Relaxed structures: PtCuPS2

One point defect at a time was put into PtCuPS2: Cu-on-Pt antisite; Ar interstitial. The perfect cell has 30 atoms. Its lattice was held, and the atoms relaxed.

A neutral Cu-on-Pt antisite in PtCuPS2 (Cmc21), 30-atom cell, relaxed in PBEsol:
30
Lattice="-3.6798 0 5.693 -7.3596 0 -5.693 5.5197 -7.7511 0" pbc="T T T"
S -5.518 -1.887 -4.905
P -3.686 -4.139 -3.368
Cu -1.835 -6.987 -2.822
Cu -5.524 -2.792 -2.734
Pt -1.84 -2.807 -2.731
S -3.668 -5.876 -2.116
S 0.004 -5.886 -2.109
S -7.357 -1.319 -2.115
S -3.695 -1.321 -2.128
P -5.521 -3.587 -0.522
P -1.839 -3.593 -0.508
P 1.842 -3.592 -0.498
Cu -7.393 -0.802 0.044
Cu -3.681 -0.793 0.028
Pt -7.354 -4.941 0.104
Pt -3.678 -4.931 0.103
Pt -0.003 -4.938 0.105
Cu 0.026 -0.801 0.06
S -5.514 -6.431 0.702
S -1.836 -6.44 0.705
S 1.835 -6.439 0.716
S -5.52 -1.871 0.76
S -1.842 -1.862 0.756
P -3.681 -4.149 2.331
P 0.004 -4.14 2.328
Cu -1.837 -6.991 2.865
Cu 1.84 -6.956 2.883
Pt -1.839 -2.81 2.96
S -0.01 -5.879 3.571
S -3.676 -1.305 3.58

A neutral Cu-on-Pt antisite in PtCuPS2 (Cmc21), 30-atom cell, relaxed in r2SCAN:
30
Lattice="-3.6847 0 5.7347 -7.3694 0 -5.7347 5.527 -7.8511 0" pbc="T T T"
S -5.526 -1.925 -4.959
P -3.684 -4.204 -3.38
Cu -1.843 -7.091 -2.855
Pt -1.842 -2.854 -2.738
Cu -5.531 -2.831 -2.748
S -3.674 -5.929 -2.133
S 0.006 -5.943 -2.129
S -7.37 -1.325 -2.136
S -3.694 -1.326 -2.143
P -5.527 -3.628 -0.501
P -1.843 -3.633 -0.497
P 1.845 -3.63 -0.489
Cu -7.407 -0.801 0.03
Cu -3.686 -0.794 0.022
Cu 0.028 -0.796 0.04
Pt -7.362 -4.994 0.117
Pt -3.683 -4.986 0.118
Pt -0.005 -4.993 0.113
S -5.522 -6.52 0.701
S -1.835 -6.532 0.7
S 1.835 -6.529 0.713
S -5.527 -1.921 0.771
S -1.843 -1.908 0.76
P -3.685 -4.212 2.364
P -0.004 -4.205 2.353
Cu -1.831 -7.098 2.868
Cu 1.84 -7.057 2.891
Pt -1.843 -2.857 2.99
S -0.011 -5.931 3.592
S -3.682 -1.315 3.596

A neutral Ar interstitial in PtCuPS2 (Cmc21), 30-atom cell, relaxed in PBEsol:
31
Lattice="-3.6798 0 5.693 -7.3596 0 -5.693 5.5197 -7.7511 0" pbc="T T T"
S -5.527 -1.852 -4.949
P -3.689 -4.159 -3.363
Pt -5.517 -2.833 -2.752
Pt -1.852 -2.839 -2.777
Cu -1.637 -6.932 -2.623
S -3.684 -1.339 -2.182
S 0.114 -5.842 -2.1
S -7.305 -1.365 -2.111
S -3.689 -5.798 -2.001
P -1.83 -3.678 -0.605
P -5.528 -3.587 -0.513
P 1.834 -3.571 -0.528
Cu -3.766 -0.761 -0.062
Cu 0.096 -0.718 -0.081
Cu -7.365 -0.781 0.028
Pt -7.377 -4.916 0.117
Pt -3.67 -4.893 0.112
Pt 0.003 -4.926 0.075
S -1.827 -2.012 0.582
S -5.411 -6.357 0.734
S -1.835 -6.424 0.682
S 1.726 -6.386 0.736
S -5.527 -1.852 0.734
Ar 3.687 -7.692 1.891
P -3.665 -4.135 2.319
P -0.01 -4.147 2.314
Cu -1.829 -7.011 2.814
Pt -1.835 -2.822 2.919
Cu 1.645 -6.916 3.095
S -3.735 -1.369 3.523
S -0.111 -5.833 3.624

A neutral Ar interstitial in PtCuPS2 (Cmc21), 30-atom cell, relaxed in r2SCAN:
31
Lattice="-3.6847 0 5.7347 -7.3694 0 -5.7347 5.527 -7.8511 0" pbc="T T T"
Pt -3.69 -4.978 -5.592
S -5.503 -1.915 -4.973
P -3.685 -4.206 -3.343
Cu -1.214 -7.319 -3.045
Pt -1.859 -2.857 -2.756
Pt -5.519 -2.87 -2.746
S -3.698 -1.325 -2.176
S 0.067 -5.867 -2.119
S -7.283 -1.382 -2.089
S -3.686 -5.752 -1.98
P -5.539 -3.605 -0.485
P -1.838 -3.642 -0.545
P 1.848 -3.621 -0.507
Cu -3.759 -0.796 -0.028
Cu 0.099 -0.766 0.003
Cu -7.38 -0.74 0.049
Pt -0.013 -4.958 0.086
Pt -3.673 -4.889 0.139
S -5.392 -6.462 0.644
S -1.852 -6.475 0.683
S 1.71 -6.49 0.652
S -1.829 -1.974 0.667
S -5.553 -1.888 0.767
Ar 3.691 -7.71 2.107
P -3.684 -4.164 2.369
P -0.004 -4.19 2.35
Cu 1.228 -7.303 2.721
Cu -1.848 -7.079 2.829
Pt -1.836 -2.854 2.974
S -0.085 -5.88 3.637
S -3.76 -1.388 3.624
